Relaxed structures from a DFT study of an O vacancy holding one H in amorphous In-Ga-Zn oxide (In:Ga:Zn = 1:1:2)

They can include metastable forms and reference structures, such as a clean host or a free molecule. Learned potentials proposed many of the starting structures, and made any amorphous part.

A periodic cell (Ga18HIn18O89Zn36, charge +1), relaxed in r2SCAN:
162
Lattice="12.9094 0 0 0 12.9094 0 0 0 12.9094" pbc="T T T"
Ga 9.424 0.106 0.012
O 6.039 6.057 0.111
O 7.486 8.94 0.094
Ga 7.57 2.738 0.211
O 4.255 3.598 0.228
O 6.42 1.339 0.347
Ga 9.254 8.379 0.288
O 2.705 10.409 0.287
O 0.331 4.862 0.511
O 2.623 7.211 0.508
Zn 3.884 11.871 0.503
In 11.097 5.628 0.608
Ga 3.547 8.818 0.614
O 0.813 0.245 0.734
Ga 12.129 9.125 0.739
O 9.259 6.653 0.842
O 5.818 11.642 0.805
Zn 7.579 5.869 1.19
Zn 12.348 11.956 1.174
O 3.597 0.753 1.26
O 10.371 9.282 1.447
Zn 6.358 9.852 1.39
O 10.909 3.76 1.626
In 0.89 6.765 1.553
O 9.111 12.263 1.604
O 7.643 3.868 1.703
Ga 1.924 0.883 2.049
Zn 5.281 1.416 2.002
In 3.204 4.07 1.989
O 0.519 8.814 1.982
O 4.765 8.89 1.969
Zn 7.231 12.306 2.103
O 1.607 2.683 2.207
In 12.865 3.969 2.489
O 11.974 6.25 2.523
Zn 9.402 3.965 2.707
O 1.737 5.337 2.904
O 7.439 10.459 2.936
O 11.905 11.155 2.879
Zn 6.127 4.431 3.007
O 4.473 5.49 2.969
O 6.985 6.405 3
In 9.575 10.512 2.969
O 4.588 2.862 3.097
O 6.616 0.789 3.244
In 5.115 7.417 3.374
O 2.012 12.899 3.63
Zn 0.128 9.514 3.705
Zn 8.482 7.187 3.805
O 12.095 1.249 3.858
O 9.445 5.484 4.141
Ga 11.597 12.411 4.234
O 9.157 2.653 4.253
O 9.467 8.707 4.328
Ga 7.552 1.748 4.449
Zn 2.948 5.59 4.414
O 12.278 4.253 4.516
In 11.547 6.28 4.543
O 9.852 11.958 4.492
Zn 6.475 10.253 4.606
Zn 2.985 11.548 4.639
Zn 0.972 1.016 4.812
O 6.59 3.426 4.751
O 1.593 10.154 4.769
O 6.032 8.416 4.939
O 4.934 11.459 4.9
In 11.143 2.669 5.029
Ga 4.674 2.933 4.967
O 3.463 7.325 5.004
O 12.796 8.012 5.145
Zn 8.272 4.338 5.199
O 3.382 4.096 5.478
Zn 1.866 8.319 5.558
O 12.521 12.317 5.838
Ga 5.597 12.907 5.812
O 7.39 0.584 5.876
O 4.639 1.515 6.073
Ga 9.02 9.007 6.107
O 7.845 10.472 6.146
Zn 8.852 12.206 6.092
O 1.224 2.017 6.322
Zn 0.864 10.926 6.426
O 11.02 6.35 6.587
In 4.84 8.009 6.582
O 2.589 11.966 6.705
Zn 2.143 3.596 6.821
O 8.227 7.478 6.818
O 10.831 2.142 6.968
O 8.846 4.304 7.01
O 3.067 9.224 6.994
O 10.494 9.342 7.181
Zn 11.57 0.344 7.276
Ga 9.36 6.085 7.259
In 12.088 7.993 7.399
Zn 1.834 0.68 7.538
Ga 3.922 10.909 7.522
O 5.409 12.202 7.578
O 5.735 6.546 7.833
O 1.088 7.218 7.758
O 9.824 12.53 7.775
O 5.406 9.596 7.933
Zn 6.891 10.789 7.856
Ga 9.778 3.138 8.086
O 0.334 10.102 8.123
O 3.164 4.888 8.267
Zn 5.086 1.036 8.482
Zn 10.257 10.655 8.513
O 0.061 0.569 8.597
O 1.167 3.568 8.628
Zn 7.375 7.26 8.691
Zn 1.282 5.568 8.751
In 1.943 8.874 8.799
Ga 4.446 5.95 8.94
O 3.102 0.912 9.03
O 8.993 6.133 9.076
O 8.344 10.808 9.102
Zn 12.663 2.449 9.154
O 5.12 2.863 9.17
O 11.017 3.962 9.2
O 3.63 7.632 9.424
O 3.33 10.775 9.379
Zn 0.05 11.675 9.364
In 8.607 0.038 9.482
O 8.978 2.222 9.541
O 11.726 7.088 9.485
In 3.097 3.135 9.603
O 6.653 0.695 9.862
Ga 10.58 5.737 9.901
Zn 6.832 2.643 10.038
In 4.932 9.326 10.028
O 11.211 11.275 10.093
Ga 2.978 12.415 10.249
O 6.832 8.21 10.255
O 4.349 5.337 10.736
O 1.257 5.713 10.758
O 1.4 8.682 10.866
O 6.059 10.818 10.876
O 1.257 12.106 10.93
Zn 12.87 7.294 11.009
In 7.959 9.982 11.004
O 12.389 2.412 11.157
In 10.378 2.967 11.19
O 2.139 2.524 11.42
In 2.905 6.929 11.354
O 9.767 9.058 11.547
Zn 11.398 10.047 11.496
O 8.455 12.234 11.546
O 4.075 0.072 11.618
O 6.929 3.692 11.647
O 10.465 5.003 11.595
H 11.273 12.307 11.61
Zn 0.827 4.003 11.785
In 6.231 12.665 11.793
Zn 0.648 0.988 11.851
O 4.453 8.416 11.918
Zn 1.202 10.338 11.978
Ga 5.382 4.638 12.106
Zn 6.287 7.634 12.052
Zn 3.633 1.843 12.489
O 11.226 12.685 12.519
O 9.193 1.957 12.602
O 12.175 7.418 12.822

A periodic cell (Ga18HIn18O89Zn36, charge +1), relaxed in HSE06:
162
Lattice="12.9094 0 0 0 12.9094 0 0 0 12.9094" pbc="T T T"
Ga 9.421 0.116 0.004
O 6.061 6.063 0.109
O 7.481 8.938 0.093
Ga 7.569 2.744 0.202
O 4.245 3.622 0.232
O 6.407 1.356 0.312
Ga 9.245 8.378 0.282
O 2.72 10.413 0.313
O 0.33 4.868 0.511
O 2.607 7.229 0.495
Zn 3.898 11.885 0.5
In 11.101 5.625 0.609
Ga 3.55 8.817 0.623
O 0.795 0.261 0.745
O 9.269 6.65 0.819
Ga 12.114 9.104 0.759
O 5.83 11.652 0.796
Zn 7.59 5.875 1.197
Zn 12.332 11.958 1.164
O 3.589 0.768 1.251
Zn 6.355 9.859 1.39
In 0.892 6.756 1.547
O 10.354 9.274 1.452
O 10.923 3.772 1.637
O 9.121 12.257 1.588
O 7.649 3.87 1.694
Ga 1.922 0.892 2.047
Zn 5.28 1.43 1.986
In 3.212 4.067 2
O 0.509 8.788 1.987
O 4.774 8.868 1.969
Zn 7.246 12.306 2.099
O 1.607 2.693 2.207
In 12.874 3.982 2.482
O 11.988 6.236 2.53
Zn 9.404 3.955 2.706
O 1.751 5.338 2.89
O 7.439 10.464 2.935
O 11.901 11.146 2.876
Zn 6.134 4.439 3.013
O 4.478 5.499 2.971
O 6.989 6.407 3.008
In 9.563 10.503 2.966
O 4.591 2.871 3.102
O 6.645 0.824 3.196
In 5.124 7.414 3.381
O 2.02 12.905 3.62
Zn 0.131 9.499 3.707
Zn 8.495 7.168 3.828
O 12.07 1.227 3.865
O 9.456 5.473 4.152
Ga 11.584 12.388 4.231
O 9.155 2.651 4.258
O 9.45 8.716 4.335
Ga 7.545 1.752 4.438
Zn 2.962 5.593 4.408
O 12.277 4.233 4.506
In 11.565 6.254 4.548
O 9.847 11.934 4.486
Zn 6.477 10.25 4.61
Zn 2.982 11.545 4.633
Zn 0.946 0.991 4.802
O 6.594 3.428 4.75
O 1.59 10.144 4.773
O 6.009 8.419 4.946
O 4.94 11.474 4.878
In 11.139 2.658 5.014
Ga 4.679 2.942 4.97
O 3.467 7.325 5.013
Zn 8.284 4.321 5.218
O 12.796 7.986 5.153
O 3.39 4.103 5.485
Zn 1.868 8.317 5.563
O 7.381 0.571 5.842
O 12.509 12.306 5.832
Ga 5.588 12.904 5.814
O 4.661 1.525 6.07
Ga 9.029 9 6.117
Zn 8.843 12.198 6.084
O 7.849 10.459 6.158
O 1.247 1.991 6.304
Zn 0.864 10.926 6.429
O 11.018 6.339 6.582
In 4.831 8.015 6.585
O 2.596 11.955 6.702
Zn 2.128 3.585 6.795
O 8.241 7.468 6.821
O 10.827 2.146 6.947
O 8.848 4.299 7.029
O 3.066 9.219 7.006
O 10.496 9.321 7.203
Zn 11.562 0.347 7.273
Ga 9.366 6.078 7.269
In 12.08 7.968 7.402
Zn 1.831 0.665 7.537
Ga 3.915 10.905 7.536
O 5.403 12.198 7.572
O 5.714 6.564 7.839
O 1.073 7.224 7.775
O 9.81 12.53 7.774
O 5.394 9.598 7.939
Zn 6.885 10.781 7.858
Ga 9.79 3.128 8.087
O 0.348 10.111 8.131
O 3.17 4.889 8.3
Zn 5.086 1.035 8.482
Zn 10.245 10.657 8.519
O 0.056 0.565 8.591
O 1.176 3.563 8.602
Zn 7.37 7.243 8.695
Zn 1.296 5.568 8.762
In 1.934 8.873 8.798
O 3.101 0.906 9.028
Ga 4.438 5.968 8.958
O 8.995 6.127 9.081
O 8.334 10.819 9.114
Zn 12.678 2.447 9.156
O 5.103 2.858 9.183
O 11.016 3.958 9.2
O 3.62 7.65 9.432
O 3.337 10.782 9.388
Zn 0.052 11.677 9.376
In 8.609 0.038 9.486
O 9.012 2.201 9.543
O 11.719 7.071 9.492
In 3.087 3.121 9.58
O 6.663 0.701 9.856
Ga 10.575 5.725 9.91
Zn 6.812 2.645 10.048
In 4.929 9.332 10.03
O 11.21 11.289 10.096
O 6.823 8.219 10.249
Ga 2.984 12.419 10.252
O 4.375 5.395 10.757
O 1.272 5.725 10.764
O 1.395 8.688 10.859
O 6.058 10.818 10.881
O 1.269 12.109 10.935
Zn 12.87 7.294 11.011
In 7.944 9.977 11
O 12.39 2.414 11.152
In 10.388 2.959 11.186
O 2.153 2.539 11.402
In 2.905 6.949 11.353
O 9.743 9.072 11.55
Zn 11.365 10.071 11.511
O 8.45 12.25 11.54
O 4.086 0.077 11.612
O 6.917 3.699 11.648
O 10.476 4.984 11.598
H 11.256 12.319 11.589
Zn 0.843 4.014 11.786
In 6.236 12.666 11.784
Zn 0.64 0.99 11.86
O 4.444 8.433 11.918
Zn 1.242 10.337 11.979
Ga 5.381 4.655 12.116
Zn 6.273 7.645 12.051
Zn 3.641 1.857 12.482
O 11.216 12.695 12.496
O 9.195 1.967 12.599
O 12.164 7.413 12.823

A periodic cell (Ga18HIn18O89Zn36, charge +1), relaxed in r2SCAN:
162
Lattice="12.9094 0 0 0 12.9094 0 0 0 12.9094" pbc="T T T"
Ga 9.476 0.125 0.036
O 6.058 6.048 0.103
O 7.509 8.931 0.093
Ga 7.6 2.743 0.197
O 4.302 3.579 0.22
O 6.452 1.343 0.33
Ga 9.317 8.458 0.283
O 2.75 10.455 0.289
O 0.306 4.903 0.465
O 2.6 7.229 0.481
Zn 3.976 11.888 0.485
In 11.09 5.665 0.588
Ga 3.532 8.828 0.599
Ga 12.197 9.231 0.702
O 9.275 6.71 0.784
O 5.878 11.651 0.794
O 0.76 12.899 0.832
O 3.572 0.767 1.199
Zn 7.614 5.904 1.175
Zn 6.371 9.847 1.378
In 0.872 6.794 1.547
O 10.434 9.332 1.462
O 10.889 3.779 1.597
Zn 11.97 12.22 1.559
O 7.647 3.888 1.68
O 9.174 12.295 1.659
Zn 5.273 1.443 1.934
In 3.188 4.05 1.937
O 4.761 8.896 1.946
Ga 1.926 0.839 2.03
O 0.54 8.827 2.005
O 1.549 2.64 2.055
Zn 7.277 12.316 2.105
In 12.855 3.984 2.437
O 11.97 6.234 2.519
Zn 9.391 3.971 2.7
O 1.726 5.308 2.855
O 4.451 5.485 2.941
O 7.429 10.46 2.933
Zn 6.115 4.435 2.971
O 6.971 6.398 2.978
In 9.553 10.471 3.015
O 4.55 2.857 3.051
O 11.82 11.078 3.083
O 6.589 0.799 3.194
In 5.101 7.412 3.342
O 2.036 12.866 3.613
Zn 0.079 9.463 3.739
O 12.024 1.088 3.829
Zn 8.425 7.173 3.86
O 9.122 2.637 4.231
O 9.416 5.469 4.151
O 9.44 8.688 4.338
Ga 7.501 1.745 4.42
Zn 2.937 5.588 4.376
Ga 11.484 12.314 4.436
O 12.254 4.19 4.468
In 11.522 6.229 4.538
Zn 6.462 10.263 4.606
O 9.726 11.937 4.554
O 6.543 3.425 4.723
Zn 2.964 11.498 4.652
Zn 0.92 0.88 4.796
O 1.548 10.13 4.801
Ga 4.614 2.922 4.916
O 6.046 8.404 4.901
O 4.908 11.428 4.932
In 11.13 2.589 4.965
O 3.466 7.318 4.976
O 12.781 7.955 5.142
Zn 8.25 4.293 5.207
O 3.291 4.064 5.431
Zn 1.856 8.282 5.541
Ga 5.516 0.011 5.82
O 7.298 0.612 5.862
O 4.492 1.483 5.968
O 12.491 12.281 5.955
Ga 8.999 9.016 6.113
Zn 8.737 12.238 6.145
O 7.799 10.455 6.169
O 1.115 1.926 6.281
Zn 0.856 10.891 6.477
O 11.011 6.305 6.584
In 4.864 8.03 6.551
Zn 2.022 3.524 6.71
O 2.572 11.944 6.71
O 8.22 7.471 6.798
O 10.801 2.12 6.911
O 3.091 9.226 6.948
O 8.823 4.286 7.019
Ga 9.337 6.067 7.237
O 10.502 9.32 7.154
Zn 11.564 0.376 7.385
In 12.082 7.95 7.392
Zn 1.844 0.671 7.534
Ga 3.911 10.917 7.541
O 5.386 12.208 7.591
O 1.108 7.206 7.708
O 9.793 12.541 7.742
O 5.761 6.577 7.803
Zn 6.875 10.809 7.894
O 5.388 9.607 7.951
Ga 9.811 3.127 8.062
O 0.338 10.071 8.18
O 3.209 4.915 8.254
O 1.184 3.568 8.522
Zn 10.256 10.629 8.473
O 0.106 0.554 8.645
Zn 5.126 0.944 8.625
Zn 1.327 5.558 8.718
Zn 7.386 7.285 8.685
In 1.983 8.849 8.722
Ga 4.484 5.982 8.918
O 3.1 0.885 9.041
O 5.198 2.809 9.136
O 8.995 6.148 9.059
O 8.345 10.79 9.104
O 11.035 3.958 9.188
Zn 12.805 2.413 9.257
O 11.753 7.056 9.448
O 3.64 7.636 9.426
O 3.274 10.77 9.397
Zn 0.014 11.643 9.419
O 9.015 2.219 9.533
In 3.176 3.159 9.497
In 8.747 12.903 9.55
O 6.749 0.662 9.876
Ga 10.586 5.723 9.854
Zn 6.92 2.626 9.995
In 4.924 9.34 10.043
O 11.089 11.466 9.975
O 6.839 8.217 10.258
Ga 2.885 12.418 10.295
O 4.443 5.354 10.712
O 1.277 5.726 10.728
O 1.424 8.525 10.79
O 6.059 10.822 10.887
Zn 12.807 7.207 11.031
In 7.962 9.985 11.011
O 1.17 12.129 11.026
O 12.364 2.363 11.204
In 10.37 3 11.162
O 2.252 2.722 11.301
H 1.438 9.319 11.338
In 2.974 6.839 11.36
O 4.078 0.071 11.592
O 6.979 3.683 11.617
O 10.485 5.034 11.569
O 9.844 9.302 11.627
O 8.486 12.223 11.6
Zn 11.176 10.733 11.723
Zn 0.918 4.006 11.81
In 6.265 12.681 11.78
O 4.449 8.408 11.918
Zn 0.031 0.694 11.96
Ga 5.433 4.612 12.094
Zn 6.303 7.631 12.055
Zn 3.556 1.857 12.414
O 9.228 1.967 12.597
O 11.261 12.595 12.678
O 12.186 7.498 12.824
Zn 0.976 11.063 12.796

A periodic cell (Ga18HIn18O89Zn36, charge +1), relaxed in HSE06:
162
Lattice="12.9094 0 0 0 12.9094 0 0 0 12.9094" pbc="T T T"
Ga 9.472 0.138 0.022
O 6.081 6.056 0.1
O 7.505 8.931 0.093
Ga 7.6 2.75 0.184
O 4.288 3.607 0.227
O 6.443 1.36 0.302
Ga 9.308 8.457 0.28
O 2.764 10.468 0.339
O 0.309 4.904 0.469
O 2.585 7.251 0.469
Zn 3.991 11.908 0.489
In 11.095 5.66 0.594
Ga 3.532 8.834 0.609
Ga 12.186 9.21 0.72
O 9.288 6.71 0.777
O 5.892 11.664 0.79
O 0.742 12.907 0.846
O 3.563 0.785 1.195
Zn 7.624 5.908 1.179
Zn 6.37 9.855 1.379
In 0.874 6.782 1.541
O 10.417 9.331 1.461
Zn 11.947 12.204 1.546
O 10.908 3.787 1.61
O 9.189 12.299 1.643
O 7.657 3.889 1.669
Zn 5.276 1.453 1.926
O 4.773 8.872 1.943
Ga 1.921 0.847 2.029
In 3.197 4.045 1.954
O 0.53 8.798 2.011
O 1.551 2.647 2.07
Zn 7.295 12.319 2.105
In 12.864 3.993 2.437
O 11.986 6.217 2.529
Zn 9.397 3.954 2.699
O 1.741 5.307 2.844
O 4.46 5.491 2.944
O 7.434 10.467 2.93
Zn 6.125 4.443 2.976
O 6.979 6.4 2.986
In 9.547 10.462 3.015
O 4.558 2.867 3.059
O 11.81 11.069 3.082
O 6.621 0.831 3.158
In 5.113 7.408 3.348
O 2.04 12.873 3.605
Zn 0.079 9.449 3.74
O 12 1.078 3.848
Zn 8.451 7.151 3.867
O 9.127 2.635 4.241
O 9.434 5.458 4.157
O 9.425 8.697 4.34
Ga 7.5 1.75 4.417
Zn 2.953 5.587 4.373
Ga 11.472 12.299 4.433
O 12.257 4.173 4.467
In 11.543 6.205 4.545
O 9.72 11.919 4.548
Zn 6.467 10.259 4.606
Zn 2.968 11.495 4.638
O 6.551 3.428 4.725
Zn 0.895 0.857 4.787
O 1.55 10.121 4.795
Ga 4.623 2.93 4.921
O 6.022 8.409 4.907
O 4.918 11.445 4.901
In 11.128 2.585 4.968
O 3.471 7.316 4.981
O 12.782 7.932 5.149
Zn 8.263 4.284 5.22
O 3.302 4.069 5.441
Zn 1.862 8.282 5.533
Ga 5.513 0.006 5.818
O 7.295 0.6 5.838
O 12.476 12.265 5.948
O 4.517 1.492 5.965
Ga 9.006 9.006 6.117
Zn 8.735 12.23 6.14
O 7.805 10.443 6.178
O 1.133 1.897 6.269
Zn 0.861 10.889 6.469
O 11.007 6.301 6.579
In 4.854 8.035 6.552
Zn 2.003 3.506 6.679
O 2.583 11.931 6.701
O 8.229 7.461 6.797
O 10.807 2.125 6.909
O 8.83 4.285 7.03
O 3.091 9.217 6.956
Ga 9.342 6.065 7.248
O 10.501 9.299 7.168
Zn 11.558 0.37 7.382
In 12.073 7.93 7.397
Zn 1.85 0.649 7.53
Ga 3.905 10.912 7.555
O 5.382 12.203 7.581
O 1.087 7.199 7.728
O 5.736 6.596 7.811
O 9.778 12.545 7.75
Zn 6.867 10.795 7.889
O 5.373 9.608 7.959
Ga 9.818 3.123 8.066
O 0.361 10.064 8.17
O 3.213 4.925 8.29
O 1.197 3.556 8.506
Zn 10.236 10.623 8.479
O 0.111 0.531 8.633
Zn 5.124 0.944 8.618
Zn 1.334 5.549 8.732
Zn 7.376 7.275 8.689
In 1.977 8.836 8.712
Ga 4.476 6.004 8.94
O 3.101 0.882 9.042
O 5.189 2.813 9.124
O 8.985 6.148 9.063
O 8.331 10.801 9.113
O 11.014 3.969 9.197
Zn 12.851 2.379 9.266
O 3.63 7.657 9.438
O 3.281 10.78 9.404
Zn 0.032 11.622 9.42
In 8.72 0.001 9.539
O 9.024 2.208 9.529
In 3.179 3.152 9.475
O 11.725 7.052 9.457
O 6.74 0.67 9.875
Ga 10.566 5.721 9.871
Zn 6.907 2.638 9.99
In 4.92 9.354 10.048
O 11.117 11.432 9.963
O 6.827 8.232 10.254
Ga 2.891 12.423 10.301
O 4.461 5.412 10.736
O 1.283 5.746 10.736
O 1.407 8.536 10.774
O 6.06 10.826 10.898
Zn 12.798 7.217 11.027
In 7.95 9.984 11.009
O 1.182 12.129 11.033
In 10.38 2.998 11.148
O 12.358 2.347 11.188
O 2.274 2.748 11.282
H 1.393 9.334 11.308
In 2.969 6.866 11.361
O 4.084 0.078 11.593
O 6.96 3.688 11.616
O 10.486 5.02 11.58
O 9.818 9.308 11.629
O 8.485 12.245 11.583
Zn 11.159 10.73 11.716
Zn 0.943 4.029 11.808
In 6.268 12.685 11.775
O 4.436 8.43 11.918
Zn 0.008 0.677 11.962
Ga 5.429 4.631 12.105
Zn 6.287 7.646 12.054
Zn 3.564 1.874 12.409
O 9.231 1.981 12.586
O 11.248 12.594 12.665
O 12.176 7.487 12.828
Zn 1.001 11.078 12.82

A periodic cell (Ga18HIn18O89Zn36, charge +1), relaxed in r2SCAN:
162
Lattice="12.9094 0 0 0 12.9094 0 0 0 12.9094" pbc="T T T"
O 6.046 6.015 0.018
Ga 9.556 0.118 0.083
Ga 9.406 8.34 0.118
Ga 7.639 2.709 0.196
O 4.321 3.538 0.232
O 6.512 1.294 0.369
O 2.854 10.339 0.406
O 0.225 4.894 0.524
Zn 3.996 11.857 0.518
In 10.973 5.574 0.625
O 2.997 7.053 0.633
Ga 3.757 8.752 0.664
O 5.917 11.6 0.741
O 0.785 0.089 0.855
O 3.628 0.73 1.247
Zn 7.506 5.85 1.164
O 9.176 6.752 1.2
Zn 6.552 9.824 1.321
O 10.244 9.43 1.439
In 1.1 6.768 1.478
Ga 11.71 8.346 1.52
Zn 12.287 11.925 1.485
O 10.929 3.793 1.723
O 7.669 3.851 1.68
O 9.117 12.355 1.679
O 0.481 8.872 1.949
Ga 1.96 0.84 2.043
Zn 5.301 1.484 1.957
In 3.267 4.099 1.957
O 4.973 8.884 1.99
O 1.669 2.666 2.058
Zn 7.217 12.381 2.075
In 0.014 3.859 2.434
O 11.847 6.675 2.43
Zn 9.362 3.935 2.739
O 1.696 5.319 2.865
O 7.412 10.531 2.934
Zn 6.141 4.442 3.039
O 4.46 5.513 2.989
O 7.003 6.325 3.043
In 9.515 10.597 3.027
O 4.607 2.897 3.081
O 11.857 11.094 3.107
O 6.6 0.845 3.243
Zn 8.722 7.141 3.368
In 5.196 7.404 3.408
O 2.021 0.017 3.656
Zn 0.176 9.552 3.736
O 12.087 1.271 3.881
O 9.522 5.481 4.124
O 9.469 8.697 4.223
O 9.142 2.68 4.298
O 12.294 4.321 4.401
Zn 2.934 5.618 4.395
Ga 11.537 12.454 4.359
Ga 7.526 1.783 4.472
In 11.567 6.321 4.549
O 9.775 12.085 4.505
Zn 6.422 10.29 4.572
Zn 2.981 11.564 4.653
Zn 0.961 1.008 4.846
O 6.576 3.462 4.786
O 1.613 10.168 4.808
O 4.908 11.487 4.914
In 11.153 2.745 5.019
Ga 4.644 2.963 4.955
O 3.442 7.348 4.985
O 6.003 8.467 4.968
O 12.81 8.008 5.118
Zn 8.263 4.419 5.204
O 3.331 4.112 5.441
Zn 1.845 8.31 5.57
Ga 5.523 0.046 5.826
O 7.303 0.636 5.898
O 12.529 12.361 5.899
O 4.511 1.525 6.01
Ga 8.959 8.954 5.994
O 7.829 10.463 6.091
Zn 8.748 12.251 6.084
O 1.227 2.054 6.321
Zn 0.848 10.94 6.456
O 11.052 6.346 6.61
In 4.798 8.034 6.57
O 2.577 11.964 6.716
Zn 2.136 3.63 6.842
O 8.207 7.45 6.772
O 10.914 2.225 6.961
O 8.876 4.338 7.013
O 3.026 9.219 7.018
O 10.447 9.301 7.08
Ga 9.38 6.115 7.269
Zn 11.592 0.422 7.356
Zn 1.918 0.723 7.502
In 12.052 8.002 7.474
Ga 3.891 10.921 7.544
O 5.375 12.231 7.59
O 9.799 12.611 7.661
O 5.69 6.564 7.799
O 1.041 7.172 7.766
Zn 6.868 10.825 7.8
O 5.37 9.634 7.914
Ga 9.864 3.204 8.082
O 0.277 10.038 8.111
O 3.144 4.918 8.229
Zn 10.201 10.677 8.322
O 0.19 0.479 8.577
Zn 5.152 0.986 8.608
Zn 7.346 7.275 8.607
O 1.182 3.55 8.677
Zn 1.208 5.547 8.82
In 1.902 8.82 8.784
Ga 4.413 5.986 8.927
O 8.317 10.841 9.034
O 3.126 0.954 9.052
O 8.997 6.239 9.079
O 5.211 2.84 9.16
O 10.991 4.072 9.268
Zn 0.064 2.241 9.386
O 3.601 7.635 9.449
O 3.285 10.806 9.403
Zn 12.908 11.599 9.36
In 8.776 0.017 9.503
O 9.017 2.239 9.493
In 3.2 3.219 9.589
O 11.751 7.11 9.614
O 11.045 11.559 9.815
O 6.774 0.67 9.893
Zn 6.958 2.636 9.973
Ga 10.538 5.797 9.972
In 4.894 9.351 9.997
O 6.774 8.205 10.171
Ga 2.927 12.474 10.254
O 4.34 5.293 10.7
O 1.26 5.758 10.798
O 1.402 8.725 10.848
O 6.032 10.847 10.839
In 7.876 9.943 10.903
O 1.216 12.01 10.958
In 10.38 2.975 11.114
O 12.265 2.107 11.183
Zn 12.755 7.422 11.229
O 2.216 2.711 11.366
In 2.892 6.941 11.404
O 9.746 9.29 11.439
Zn 10.675 10.906 11.539
O 4.071 0.063 11.617
O 6.97 3.636 11.63
O 10.275 4.995 11.649
O 8.62 12.214 11.572
Zn 1.693 10.313 11.84
In 6.292 12.677 11.776
Zn 1.023 4.1 11.888
O 4.48 8.429 11.877
Zn 0.06 0.52 12.013
Ga 5.401 4.567 12.047
Zn 6.305 7.59 11.97
Zn 3.527 1.821 12.466
O 9.295 1.949 12.619
H 0.674 7.44 12.725
O 11.281 7.571 12.746
O 11.308 12.316 12.716
O 7.557 8.833 12.898

A periodic cell (Ga18HIn18O89Zn36, charge +1), relaxed in HSE06:
162
Lattice="12.9094 0 0 0 12.9094 0 0 0 12.9094" pbc="T T T"
O 6.065 6.021 0.011
O 7.553 8.834 -0.001
Ga 9.551 0.129 0.078
Ga 9.4 8.344 0.133
Ga 7.631 2.714 0.188
O 4.303 3.567 0.24
O 6.498 1.307 0.343
O 2.859 10.347 0.407
O 0.234 4.902 0.526
Zn 3.997 11.873 0.52
In 10.98 5.576 0.615
O 2.986 7.074 0.615
Ga 3.753 8.761 0.665
O 5.918 11.615 0.743
O 0.763 0.121 0.871
O 3.614 0.748 1.247
Zn 7.511 5.851 1.168
O 9.184 6.747 1.194
Zn 6.54 9.834 1.324
In 1.105 6.77 1.469
Ga 11.708 8.323 1.521
O 10.246 9.409 1.463
Zn 12.267 11.949 1.494
O 10.947 3.811 1.722
O 7.673 3.852 1.672
O 9.123 12.345 1.666
Ga 1.952 0.856 2.047
Zn 5.299 1.489 1.952
In 3.27 4.094 1.977
O 0.475 8.846 1.956
O 4.97 8.868 1.988
O 1.664 2.681 2.087
Zn 7.229 12.378 2.082
In 0.021 3.888 2.429
O 11.848 6.659 2.433
Zn 9.371 3.935 2.731
O 1.706 5.33 2.853
O 7.416 10.532 2.934
Zn 6.144 4.449 3.042
O 4.462 5.522 2.985
O 7.001 6.331 3.045
In 9.509 10.585 3.027
O 4.612 2.906 3.09
O 11.859 11.091 3.109
O 6.627 0.874 3.21
Zn 8.733 7.131 3.368
In 5.201 7.404 3.411
O 2.026 0.027 3.652
Zn 0.182 9.545 3.733
O 12.062 1.248 3.902
O 9.532 5.478 4.125
O 9.45 8.702 4.229
O 9.145 2.684 4.296
O 12.285 4.306 4.395
Zn 2.947 5.62 4.392
Ga 11.53 12.429 4.37
Ga 7.525 1.792 4.464
O 9.774 12.053 4.505
In 11.579 6.306 4.55
Zn 6.427 10.286 4.576
Zn 2.986 11.566 4.644
Zn 0.937 0.995 4.842
O 6.584 3.468 4.783
O 1.619 10.161 4.803
O 4.921 11.509 4.884
In 11.148 2.735 5.01
Ga 4.655 2.971 4.961
O 3.449 7.345 4.993
O 5.979 8.469 4.97
O 12.815 7.986 5.114
Zn 8.274 4.415 5.211
O 3.348 4.121 5.447
Zn 1.853 8.311 5.562
Ga 5.526 0.044 5.824
O 7.307 0.628 5.87
O 12.519 12.344 5.904
O 4.547 1.538 6.016
Ga 8.968 8.948 6.002
O 7.834 10.453 6.103
Zn 8.749 12.246 6.083
O 1.261 2.036 6.31
Zn 0.86 10.935 6.452
O 11.047 6.352 6.601
In 4.794 8.036 6.573
O 2.591 11.952 6.712
Zn 2.138 3.622 6.83
O 8.216 7.448 6.782
O 10.903 2.221 6.947
O 8.882 4.34 7.017
O 3.031 9.212 7.028
O 10.451 9.287 7.093
Ga 9.385 6.114 7.276
Zn 11.581 0.415 7.358
Zn 1.918 0.705 7.503
In 12.05 7.989 7.474
Ga 3.89 10.916 7.559
O 5.375 12.226 7.581
O 9.78 12.611 7.68
O 5.67 6.575 7.804
O 1.026 7.165 7.777
Zn 6.864 10.81 7.799
O 5.361 9.631 7.922
Ga 9.859 3.194 8.078
O 0.3 10.02 8.101
O 3.145 4.915 8.248
Zn 10.182 10.667 8.335
O 0.19 0.463 8.567
Zn 5.144 0.989 8.598
Zn 7.338 7.255 8.614
O 1.192 3.537 8.67
Zn 1.217 5.536 8.826
In 1.901 8.8 8.776
Ga 4.404 5.994 8.939
O 8.304 10.846 9.05
O 3.125 0.95 9.056
O 8.992 6.224 9.081
O 5.197 2.845 9.156
O 10.975 4.062 9.266
Zn 0.075 2.224 9.383
O 3.303 10.815 9.414
Zn 0.021 11.582 9.353
In 8.741 0.021 9.496
O 9.012 2.231 9.488
O 3.601 7.647 9.454
In 3.196 3.211 9.576
O 11.732 7.098 9.61
O 11.079 11.513 9.806
O 6.759 0.674 9.898
Zn 6.94 2.644 9.974
Ga 10.53 5.782 9.973
In 4.898 9.359 10
O 6.77 8.213 10.17
Ga 2.935 12.478 10.261
O 4.349 5.33 10.713
O 1.276 5.779 10.796
O 1.404 8.727 10.834
In 7.87 9.932 10.905
O 6.04 10.842 10.858
O 1.231 12.008 10.96
In 10.377 2.964 11.104
O 12.233 2.068 11.153
Zn 12.749 7.431 11.214
O 2.232 2.736 11.357
In 2.893 6.966 11.399
O 9.726 9.301 11.464
Zn 10.66 10.919 11.527
O 4.076 0.071 11.619
O 6.949 3.641 11.631
O 10.294 4.974 11.647
O 8.628 12.238 11.557
Zn 1.706 10.307 11.833
In 6.289 12.676 11.776
Zn 1.065 4.142 11.891
O 4.473 8.449 11.875
Zn 0.041 0.505 12.017
Zn 6.293 7.607 11.977
Ga 5.392 4.585 12.056
Zn 3.536 1.838 12.465
O 9.289 1.959 12.617
H 0.669 7.457 12.734
O 11.274 7.568 12.748
O 11.295 12.318 12.721
